Relaxed surfaces of Co2FeSi3 (P212121)

Miller indices refer to the conventional cell with roughly a = 13.2 Å, b = 4.4 Å, c = 4.4 Å. A slab's termination, or an adsorbate's site, needn't be the most stable one. Unless it was free, the lattice is the bulk crystal's, which may come from another functional.

A (100) slab (8 Co, 4 Fe and 12 Si atoms, net moment 8 μB), relaxed in r2SCAN:
24
Lattice="4.4153 0 0 0 4.4145 0 0 0 26.1414" pbc="T T F"
Si 2.825 2.864 7.172
Co 0.599 3.805 7.264
Si 0.653 1.594 7.758
Fe 2.816 0.626 8.021
Co 3.785 2.795 9.337
Si 1.53 3.704 9.366
Si 3.742 0.667 10.137
Co 1.606 1.575 10.264
Fe 0.624 3.803 11.497
Si 2.9 2.912 11.557
Si 0.707 1.52 12.378
Co 2.836 0.62 12.462
Co 3.787 2.828 13.68
Si 1.5 3.727 13.764
Si 3.723 0.705 14.584
Fe 1.584 1.596 14.644
Co 0.601 3.783 15.877
Si 2.881 2.875 16.005
Co 2.838 0.588 16.805
Si 0.677 1.497 16.775
Fe 3.807 2.834 18.12
Si 1.554 3.801 18.384
Co 1.609 1.598 18.877
Si 3.798 0.656 18.969

A (001) slab (24 Co, 12 Fe and 36 Si atoms, net moment 23.5 μB), relaxed in r2SCAN:
72
Lattice="4.4145 0 0 0 13.2391 0 0 0 26.1753" pbc="T T F"
Fe 3.84 11.621 7.142
Si 1.599 3.796 7.195
Co 3.799 7.266 7.245
Si 1.585 8.097 7.224
Si 1.607 12.483 7.196
Co 3.821 2.858 7.269
Si 3.771 0.647 7.826
Si 3.742 5.077 7.828
Si 3.741 9.43 7.85
Fe 1.605 1.593 8.006
Co 1.588 5.953 8.088
Co 1.594 10.355 8.092
Co 0.649 12.654 9.341
Si 2.891 2.93 9.368
Co 0.632 3.805 9.352
Si 2.885 7.313 9.381
Fe 0.623 8.209 9.37
Si 2.904 11.739 9.361
Si 0.706 1.538 10.162
Si 0.678 5.942 10.171
Si 0.679 10.349 10.164
Co 2.836 0.642 10.253
Fe 2.818 5.036 10.291
Co 2.822 9.451 10.29
Co 3.798 2.827 11.506
Co 3.771 7.24 11.527
Fe 3.803 11.655 11.503
Si 1.512 3.723 11.575
Si 1.491 8.136 11.578
Si 1.528 12.556 11.569
Si 3.729 0.695 12.374
Si 3.7 5.117 12.402
Si 3.721 9.532 12.396
Fe 1.599 1.601 12.469
Co 1.57 6.015 12.48
Co 1.593 10.428 12.48
Co 0.614 3.808 13.696
Fe 0.608 8.221 13.706
Co 0.637 12.634 13.696
Si 2.901 2.913 13.779
Si 2.893 7.315 13.801
Si 2.922 11.737 13.773
Co 2.851 0.621 14.648
Si 0.716 1.516 14.598
Si 0.679 5.936 14.606
Si 0.695 10.343 14.601
Fe 2.819 5.036 14.672
Co 2.824 9.446 14.669
Co 3.8 2.831 15.885
Co 3.786 7.262 15.923
Fe 3.803 11.655 15.885
Si 1.528 3.729 16.011
Si 1.502 8.157 16.013
Si 1.529 12.561 16.005
Si 3.737 0.694 16.794
Fe 1.584 1.589 16.805
Si 3.718 5.119 16.814
Co 1.559 6.035 16.834
Si 3.731 9.549 16.807
Co 1.576 10.425 16.823
Co 0.613 3.735 18.084
Co 0.619 12.572 18.087
Fe 0.602 8.212 18.169
Si 2.881 2.81 18.326
Si 2.851 7.267 18.35
Si 2.88 11.696 18.347
Co 2.823 0.646 18.93
Co 2.801 9.477 18.906
Si 0.622 1.477 18.952
Fe 2.782 5.001 19.034
Si 0.601 5.864 18.979
Si 0.608 10.416 18.981

A (010) slab (24 Co, 12 Fe and 36 Si atoms, net moment 20.9 μB), relaxed in r2SCAN:
72
Lattice="4.4153 0 0 0 13.2391 0 0 0 26.1651" pbc="T T F"
Fe 0.633 4.969 7.12
Si 1.504 2.777 7.205
Si 1.48 7.266 7.192
Si 1.535 11.646 7.189
Co 0.617 0.591 7.282
Co 0.624 9.44 7.258
Si 2.836 0.684 7.818
Si 2.842 5.078 7.835
Si 2.841 9.458 7.822
Fe 3.765 11.637 8.044
Co 3.748 2.819 8.089
Co 3.739 7.21 8.069
Co 1.613 3.773 9.349
Si 0.72 5.931 9.346
Si 0.707 1.524 9.387
Fe 1.598 8.197 9.354
Si 0.707 10.349 9.363
Co 1.603 12.599 9.354
Si 3.738 8.142 10.142
Si 3.744 3.724 10.163
Si 3.738 12.552 10.17
Fe 2.842 1.585 10.284
Co 2.845 6.002 10.258
Co 2.832 10.417 10.282
Co 0.632 0.621 11.524
Fe 0.629 5.032 11.497
Co 0.612 9.456 11.503
Si 1.533 2.903 11.569
Si 1.516 7.317 11.557
Si 1.523 11.731 11.583
Si 2.923 0.694 12.403
Si 2.913 5.112 12.365
Si 2.904 9.527 12.388
Co 3.826 2.828 12.477
Co 3.806 7.238 12.456
Fe 3.811 11.652 12.479
Co 1.619 3.792 13.688
Fe 1.603 8.207 13.686
Co 1.599 12.62 13.709
Si 0.705 1.508 13.8
Si 0.715 5.926 13.762
Si 0.696 10.332 13.777
Si 3.741 3.717 14.596
Co 2.84 5.999 14.641
Si 3.731 8.128 14.582
Si 3.723 12.542 14.608
Fe 2.837 1.587 14.668
Co 2.82 10.403 14.662
Co 0.638 0.618 15.907
Fe 0.634 5.035 15.881
Co 0.624 9.442 15.883
Si 1.536 2.896 16.002
Si 1.53 7.307 15.995
Si 1.531 11.717 16.023
Si 2.928 0.689 16.819
Co 3.821 2.846 16.817
Si 2.914 5.095 16.778
Co 3.811 7.26 16.811
Si 2.915 9.509 16.803
Fe 3.805 11.662 16.811
Co 1.541 3.8 18.076
Fe 1.558 8.222 18.121
Co 1.531 12.649 18.096
Si 0.635 1.541 18.33
Si 0.628 5.936 18.347
Si 0.633 10.4 18.343
Co 2.825 6.029 18.883
Co 2.832 10.419 18.907
Fe 2.841 1.65 19.045
Si 3.711 3.843 18.96
Si 3.743 8.213 18.976
Si 3.688 12.593 18.973

A (310) slab (32 Co, 16 Fe and 48 Si atoms, net moment 30.3 μB), relaxed in r2SCAN:
96
Lattice="4.4153 0 0 0 18.7261 0 0 0 26.242" pbc="T T F"
Si 1.567 4.511 7.142
Si 1.526 10.828 7.136
Si 1.6 16.9 7.138
Si 0.633 2.12 7.723
Co 3.792 3.995 7.735
Si 0.667 8.359 7.711
Fe 3.767 10.242 7.692
Si 0.633 14.534 7.659
Co 3.819 16.419 7.773
Fe 2.824 14.102 8.304
Co 2.806 1.612 8.383
Co 2.83 7.862 8.372
Co 0.675 6.234 8.515
Fe 0.638 18.658 8.499
Co 0.635 12.456 8.585
Si 2.88 18.177 9.018
Si 2.923 5.685 9.054
Si 2.887 11.908 9.119
Fe 1.599 3.791 9.31
Co 1.566 10.022 9.309
Co 1.625 16.24 9.33
Si 3.728 3.133 9.805
Si 3.714 9.368 9.83
Si 3.754 15.633 9.885
Si 1.499 1.548 10.188
Si 1.507 7.779 10.186
Si 1.5 14.025 10.189
Co 3.789 0.854 10.763
Si 0.695 5.269 10.752
Fe 3.789 7.1 10.77
Si 0.686 11.505 10.779
Co 3.771 13.365 10.782
Si 0.718 17.758 10.772
Co 2.814 4.674 11.484
Fe 2.824 10.926 11.483
Co 2.835 17.173 11.489
Co 0.606 3.12 11.681
Co 0.62 9.352 11.685
Fe 0.629 15.599 11.708
Fe 1.587 0.687 12.332
Si 2.892 2.54 12.336
Co 1.58 6.918 12.328
Si 2.904 8.774 12.33
Co 1.588 13.169 12.331
Si 2.894 15.035 12.35
Si 3.722 0.009 12.903
Si 3.713 6.228 12.905
Si 3.72 12.478 12.915
Si 1.514 4.665 13.339
Si 1.513 10.921 13.327
Si 1.505 17.172 13.337
Si 0.685 2.134 13.906
Fe 3.795 3.986 13.91
Si 0.686 8.365 13.892
Co 3.795 10.231 13.911
Si 0.697 14.626 13.912
Co 3.788 16.482 13.914
Fe 2.836 7.801 14.534
Co 2.814 1.554 14.562
Co 2.828 14.048 14.557
Co 0.606 0 14.758
Co 0.627 6.226 14.753
Fe 0.616 12.473 14.759
Co 1.581 3.819 15.479
Si 2.926 5.642 15.47
Co 1.563 10.034 15.46
Si 2.894 11.894 15.463
Fe 1.581 16.3 15.472
Si 2.903 18.131 15.49
Si 3.706 3.125 16.054
Si 3.708 9.374 16.053
Si 3.715 15.621 16.056
Si 1.52 1.541 16.437
Si 1.546 7.767 16.357
Si 1.506 14.032 16.412
Fe 3.806 0.882 16.932
Co 3.832 7.16 16.912
Co 3.773 13.377 16.933
Si 0.679 11.492 17.123
Si 0.673 5.222 17.224
Si 0.715 17.714 17.188
Fe 2.846 4.741 17.743
Co 2.843 10.944 17.657
Co 2.883 17.166 17.727
Co 0.598 3.062 17.859
Fe 0.617 9.298 17.938
Co 0.622 15.537 17.87
Co 1.584 0.678 18.507
Si 2.841 2.554 18.519
Co 1.612 6.981 18.469
Si 2.874 15.041 18.531
Si 2.841 8.865 18.583
Fe 1.56 13.158 18.55
Si 3.775 0.163 19.1
Si 3.808 6.5 19.104
Si 3.734 12.572 19.106

A (011) slab (32 Co, 16 Fe and 48 Si atoms, net moment 28.9 μB), relaxed in r2SCAN:
96
Lattice="6.2437 0 0 0 13.2391 0 0 0 26.2421" pbc="T T F"
Si 4.817 5.905 7.135
Si 4.973 10.446 7.126
Si 4.82 1.554 7.173
Si 1.001 0.712 7.709
Si 0.975 5.061 7.68
Fe 5.4 8.182 7.673
Si 1.092 9.39 7.669
Co 5.388 3.762 7.758
Co 5.412 12.649 7.78
Fe 1.481 11.648 8.28
Co 1.515 2.835 8.388
Co 1.504 7.193 8.377
Fe 3.112 5.06 8.514
Co 3.211 9.491 8.516
Co 3.121 0.664 8.563
Si 3.67 7.304 9.049
Si 3.68 2.907 9.052
Si 3.701 11.737 9.064
Fe 5.564 1.604 9.344
Co 5.571 5.995 9.313
Co 5.624 10.426 9.31
Si 6.237 3.721 9.839
Si 0.017 8.129 9.813
Si 6.189 12.582 9.872
Si 1.563 1.503 10.202
Si 1.572 5.917 10.205
Si 1.598 10.325 10.155
Si 4.102 9.527 10.737
Si 4.068 0.704 10.783
Co 2.277 3.789 10.783
Si 4.108 5.112 10.778
Fe 2.27 8.204 10.766
Co 2.225 12.591 10.757
Co 4.681 2.823 11.511
Co 4.692 7.237 11.465
Fe 4.666 11.65 11.483
Co 6.234 0.626 11.722
Fe 0.013 5.025 11.691
Co 0.008 9.444 11.665
Fe 2.428 1.582 12.344
Co 2.455 5.997 12.331
Si 0.589 7.309 12.317
Co 2.428 10.411 12.316
Si 0.566 11.718 12.342
Si 0.584 2.9 12.352
Si 3.123 3.709 12.927
Si 3.143 8.131 12.887
Si 3.102 12.548 12.907
Si 4.705 5.929 13.336
Si 4.684 10.329 13.315
Si 4.665 1.512 13.355
Si 0.975 0.69 13.925
Co 5.38 3.791 13.927
Si 0.998 5.098 13.9
Fe 5.38 8.202 13.898
Si 0.98 9.52 13.89
Co 5.353 12.617 13.911
Co 1.573 7.246 14.52
Co 1.556 2.824 14.577
Fe 1.551 11.644 14.551
Co 3.126 9.443 14.731
Co 3.116 0.617 14.777
Fe 3.142 5.03 14.76
Fe 5.538 1.584 15.476
Si 3.706 2.908 15.505
Co 5.582 5.971 15.485
Si 3.74 7.324 15.459
Co 5.531 10.409 15.459
Si 3.7 11.732 15.464
Si 0.001 8.123 16.04
Si 6.236 12.536 16.037
Si 6.209 3.705 16.087
Si 1.547 1.509 16.429
Si 1.619 5.963 16.37
Si 1.57 10.34 16.403
Co 2.184 3.806 16.932
Fe 2.243 8.224 16.898
Co 2.237 12.614 16.93
Si 4.138 0.685 17.193
Si 4.107 5.118 17.178
Si 4.128 9.527 17.19
Co 4.597 2.871 17.726
Co 4.687 7.283 17.679
Fe 4.696 11.679 17.728
Co 0.06 0.573 17.866
Co 0.049 9.455 17.854
Fe 0.083 5.029 17.962
Co 2.395 6.029 18.462
Si 0.563 7.331 18.534
Co 2.42 10.382 18.484
Fe 2.408 1.563 18.569
Si 0.472 2.77 18.573
Si 0.589 11.681 18.562
Si 2.834 3.827 19.116
Si 2.988 8.174 19.07
Si 2.99 12.524 19.107

A (301) slab (32 Co, 16 Fe and 48 Si atoms, net moment 29.4 μB), relaxed in r2SCAN:
96
Lattice="4.4145 0 0 0 18.7278 0 0 0 26.2302" pbc="T T F"
Si 1.544 4.593 7.121
Si 1.536 10.765 7.146
Si 1.592 16.905 7.147
Si 0.631 14.541 7.633
Si 0.686 2.133 7.705
Fe 3.774 4.009 7.682
Si 0.632 8.366 7.723
Co 3.772 10.223 7.73
Co 3.816 16.415 7.77
Fe 2.82 14.121 8.275
Co 2.837 1.635 8.409
Co 2.804 7.854 8.351
Co 0.65 6.233 8.542
Co 0.647 12.466 8.549
Fe 0.67 18.694 8.501
Si 2.908 18.179 9.035
Si 2.899 5.707 9.079
Si 2.903 11.909 9.054
Co 1.589 3.8 9.299
Fe 1.591 10.038 9.314
Co 1.605 16.246 9.326
Si 3.729 3.147 9.822
Si 3.722 9.369 9.815
Si 3.739 15.646 9.874
Si 1.496 1.554 10.186
Si 1.506 7.809 10.188
Si 1.5 14.017 10.166
Co 3.766 13.367 10.746
Co 3.788 0.861 10.78
Si 0.686 5.28 10.757
Fe 3.786 7.124 10.776
Si 0.708 11.532 10.762
Si 0.705 17.759 10.76
Co 2.816 4.7 11.477
Co 2.83 10.934 11.479
Fe 2.827 17.177 11.485
Fe 0.607 3.126 11.678
Co 0.625 9.383 11.684
Co 0.622 15.597 11.698
Co 1.573 0.687 12.323
Si 2.885 2.553 12.338
Co 1.589 6.943 12.329
Si 2.909 8.797 12.322
Fe 1.586 13.177 12.322
Si 2.893 15.029 12.334
Si 3.703 0.01 12.912
Si 3.721 6.254 12.901
Si 3.724 12.485 12.896
Si 1.496 4.684 13.319
Si 1.517 10.937 13.334
Si 1.514 17.167 13.33
Si 0.678 2.141 13.892
Co 3.781 4.007 13.907
Si 0.686 8.393 13.896
Fe 3.793 10.245 13.908
Si 0.701 14.625 13.908
Co 3.797 16.479 13.902
Co 2.829 7.825 14.532
Co 2.832 14.039 14.546
Fe 2.814 1.568 14.552
Fe 0.62 6.245 14.745
Co 0.622 12.488 14.751
Co 0.609 18.722 14.754
Co 1.581 3.833 15.451
Si 2.913 5.663 15.471
Co 1.559 10.055 15.484
Si 2.915 11.889 15.468
Fe 1.579 16.298 15.454
Si 2.893 18.142 15.473
Si 3.703 3.141 16.044
Si 3.714 15.613 16.042
Si 3.708 9.405 16.064
Si 1.522 1.547 16.408
Si 1.531 7.776 16.356
Si 1.515 14.053 16.415
Co 3.796 0.894 16.932
Co 3.813 7.176 16.904
Fe 3.799 13.384 16.916
Si 0.701 5.242 17.195
Si 0.695 11.513 17.176
Si 0.691 17.715 17.151
Fe 2.877 4.728 17.729
Co 2.855 10.956 17.681
Co 2.857 17.188 17.688
Co 0.63 3.059 17.821
Co 0.597 15.568 17.879
Fe 0.613 9.301 17.955
Fe 1.567 0.686 18.548
Si 2.894 2.562 18.525
Co 1.609 7.007 18.46
Co 1.565 13.199 18.5
Si 2.839 15.056 18.507
Si 2.838 8.881 18.597
Si 3.751 0.101 19.109
Si 3.799 6.517 19.083
Si 3.743 12.657 19.084

A (101) slab (24 Co, 12 Fe and 36 Si atoms, net moment 24.1 μB), relaxed in r2SCAN with the first 26 atoms held:
72
Lattice="4.4145 0 0 0 13.956 0 0 0 26.4487" pbc="T T F"
Co 2.821 12.256 11.002
Si 1.524 1.663 11.259
Fe 1.598 4.106 11.376
Fe 3.805 0.783 11.467
Si 3.731 3.227 11.584
Co 0.614 6.589 11.841
Si 0.683 8.895 12.021
Si 2.9 5.766 12.198
Fe 2.817 8.067 12.382
Si 1.497 11.427 12.651
Co 1.593 13.882 12.787
Co 3.784 10.556 12.864
Si 3.722 13.01 12.995
Co 0.631 2.404 13.256
Si 0.71 4.706 13.423
Si 2.917 1.58 13.608
Co 2.838 3.882 13.776
Si 1.515 7.232 14.036
Co 3.801 6.36 14.244
Co 1.577 9.686 14.167
Si 3.704 8.815 14.38
Fe 0.609 12.175 14.649
Si 0.692 0.52 14.833
Si 2.891 11.347 15.01
Co 2.821 13.653 15.19
Si 1.524 3.059 15.447
Si 1.687 0.272 7.174
Fe 1.526 2.646 7.174
Si 3.7 1.881 7.375
Fe 3.89 13.406 7.355
Co 0.642 5.212 7.816
Si 0.674 7.539 7.822
Si 2.888 4.378 7.892
Fe 2.85 6.685 8.179
Si 1.583 10.032 8.449
Co 1.609 12.425 8.609
Co 3.811 9.179 8.718
Si 3.754 11.468 8.658
Co 0.65 1.033 9.136
Si 0.688 3.331 9.216
Si 2.908 0.193 9.425
Co 2.83 2.505 9.603
Si 1.525 5.834 9.847
Co 1.598 8.279 10.004
Co 3.777 4.972 10.082
Si 3.725 7.416 10.181
Fe 0.623 10.782 10.481
Si 0.683 13.07 10.603
Si 2.9 9.963 10.795
Fe 1.576 5.489 15.539
Fe 3.803 2.177 15.638
Si 3.736 4.634 15.806
Co 0.61 7.97 15.994
Si 0.686 10.254 16.238
Si 2.876 7.144 16.418
Fe 2.832 9.462 16.524
Co 1.58 1.307 16.914
Si 1.518 12.821 16.855
Co 3.809 11.959 17.02
Si 3.733 0.453 17.163
Co 0.64 3.745 17.447
Si 0.685 6.051 17.739
Co 2.851 5.296 17.845
Si 2.896 3.001 17.968
Co 3.809 7.864 18.343
Si 1.552 8.609 18.279
Co 1.587 11.035 18.276
Si 3.783 10.208 18.572
Fe 0.615 13.547 18.857
Si 0.619 1.942 18.959
Co 2.813 1.015 19.165
Si 2.848 12.653 19.204

A (201) slab (24 Co, 12 Fe and 36 Si atoms, net moment 25.1 μB), relaxed in r2SCAN:
72
Lattice="4.4145 0 0 0 15.914 0 0 0 25.0619" pbc="T T F"
Si 1.507 0.947 7.069
Si 0.671 14.347 7.148
Fe 3.738 0.228 7.506
Fe 0.699 12.022 7.551
Co 2.788 13.565 7.792
Co 1.578 9.467 7.893
Si 3.768 8.733 8.142
Si 2.953 11.283 8.095
Si 1.569 7.167 8.292
Si 0.63 4.541 8.379
Co 0.635 2.27 8.771
Co 3.813 6.42 8.769
Co 2.805 3.924 8.908
Co 1.593 15.628 9.048
Si 2.883 1.658 9.198
Si 3.731 14.871 9.43
Si 0.686 10.628 9.604
Si 1.523 13.281 9.571
Co 3.812 12.468 9.981
Co 0.622 8.382 10.096
Fe 1.599 5.892 10.241
Fe 2.825 9.962 10.2
Si 3.73 5.101 10.635
Si 2.908 7.702 10.572
Si 1.506 3.494 10.691
Si 0.68 0.901 10.758
Fe 3.782 2.71 11.134
Fe 0.605 14.526 11.268
Co 2.816 0.188 11.354
Co 1.572 11.987 11.458
Si 2.885 13.825 11.809
Si 3.7 11.202 11.905
Si 1.512 9.578 12.007
Si 0.71 6.997 12.065
Co 3.79 8.803 12.441
Co 0.632 4.731 12.462
Co 1.582 2.222 12.621
Co 2.839 6.295 12.6
Si 2.917 4.029 12.997
Si 3.72 1.447 13.055
Si 1.493 15.738 13.157
Si 0.678 13.114 13.253
Co 3.779 14.952 13.604
Co 0.608 10.837 13.708
Fe 2.813 12.414 13.794
Fe 1.574 8.315 13.928
Si 2.888 10.124 14.303
Si 1.523 5.925 14.427
Si 3.713 7.532 14.371
Si 0.701 3.323 14.489
Fe 3.806 5.133 14.821
Fe 0.618 1.064 14.862
Co 2.829 2.643 14.966
Co 1.605 14.472 15.081
Si 2.894 0.397 15.458
Si 3.73 13.658 15.491
Si 1.524 12.068 15.632
Si 0.675 9.367 15.864
Co 3.801 11.311 16.014
Co 0.598 7.101 16.154
Co 1.606 4.606 16.293
Co 2.843 8.756 16.291
Si 2.837 6.484 16.683
Si 3.776 3.859 16.77
Si 1.561 2.292 16.92
Si 0.746 15.656 16.967
Co 3.785 1.558 17.169
Co 0.581 13.374 17.27
Fe 2.906 14.917 17.511
Fe 1.53 10.797 17.556
Si 2.878 12.592 17.914
Si 3.715 10.078 17.993

A (210) slab (24 Co, 12 Fe and 36 Si atoms, net moment 23.4 μB), relaxed in r2SCAN:
72
Lattice="4.4153 0 0 0 15.9131 0 0 0 26.928" pbc="T T F"
Si 1.536 5.592 7.221
Co 3.752 5.186 7.876
Si 0.627 3.345 8.229
Co 0.628 7.432 8.392
Si 1.611 15.247 8.419
Si 2.843 7.107 8.866
Co 2.804 2.95 8.966
Co 3.825 14.914 9.138
Fe 0.634 1.325 9.406
Si 0.634 13.045 9.386
Fe 1.589 5.241 9.492
Si 1.536 9.318 9.491
Si 2.874 0.957 10.018
Si 3.727 4.722 10.075
Fe 2.824 12.74 10.106
Fe 3.776 8.809 10.205
Si 0.697 7.006 10.636
Co 0.646 11.158 10.649
Co 1.627 15.027 10.699
Si 1.496 3.236 10.753
Si 2.9 10.738 11.3
Co 3.789 2.665 11.442
Co 2.828 6.556 11.425
Si 3.759 14.543 11.371
Si 0.715 0.874 11.821
Co 1.59 8.906 11.802
Co 0.601 5.072 11.92
Si 1.517 13.027 11.983
Si 3.727 8.376 12.489
Co 2.837 0.445 12.62
Si 2.887 4.628 12.662
Co 3.79 12.488 12.668
Fe 1.586 2.807 13.011
Si 0.698 10.655 12.996
Si 1.514 6.922 13.228
Fe 0.638 14.851 13.17
Si 3.722 2.251 13.7
Fe 2.845 10.236 13.758
Fe 3.793 6.366 13.917
Si 2.906 14.432 13.932
Si 0.679 4.546 14.266
Co 0.629 8.729 14.308
Co 1.582 12.599 14.26
Si 1.519 0.798 14.439
Si 3.725 12.059 14.945
Co 2.809 4.102 15.008
Co 3.797 0.267 15.126
Si 2.923 8.299 15.107
Co 0.621 2.618 15.503
Co 1.582 6.508 15.486
Si 1.552 10.544 15.557
Si 0.692 14.349 15.628
Si 3.703 5.938 16.175
Co 3.834 10.06 16.229
Si 2.905 2.168 16.292
Co 2.854 13.929 16.279
Fe 1.568 0.365 16.723
Fe 0.617 12.347 16.822
Si 1.519 4.452 16.853
Si 0.667 8.217 16.91
Fe 3.797 3.933 17.436
Si 3.744 15.769 17.437
Fe 2.842 7.849 17.522
Si 2.842 12.042 17.542
Co 1.618 10.172 17.79
Co 0.597 6.224 17.962
Si 0.635 2.066 18.062
Co 2.836 1.742 18.536
Si 3.819 9.84 18.509
Si 2.835 5.829 18.699
Co 1.544 3.988 19.052
Si 3.743 3.582 19.707
